Relaxed structures: Au3In with Cu on 4 of 18 Au sites and Sn on 1 of 6 In sites

The cell and atoms relaxed within their starting symmetry. The learned potential PET-MAD chose the sites of any additives.

The crystal (Au14Cu4In5Sn), relaxed in r2SCAN:
24
Lattice="6.9966 -0.1803 0.0629 3.0252 6.7859 0.016 0.6406 1.4304 8.8424" pbc="T T T"
Au 4.51 4.802 0.195
Au 2.079 3.125 0.599
In 6.275 2.629 1.065
Au 4.078 0.844 1.218
Au 1.282 0.595 1.737
In 9.102 5.447 1.995
Au 6.332 5.101 2.416
Au 3.886 3.492 2.794
Cu 8.243 3.016 3.329
Au 6.189 1.178 3.527
Sn 3.214 1.029 4.016
Au 4.193 5.911 4.411
Au 8.192 5.41 4.693
In 5.945 3.652 4.9
Cu 2.98 3.65 5.352
Au 1.009 1.842 5.63
Au 4.982 1.116 6.213
Cu 6.102 6.041 6.519
In 3.117 6.059 6.958
Au 7.896 4.12 7.247
Au 4.874 3.791 7.459
In 2.788 1.924 7.818
Au 6.851 1.547 8.358
Cu 7.778 6.538 8.576
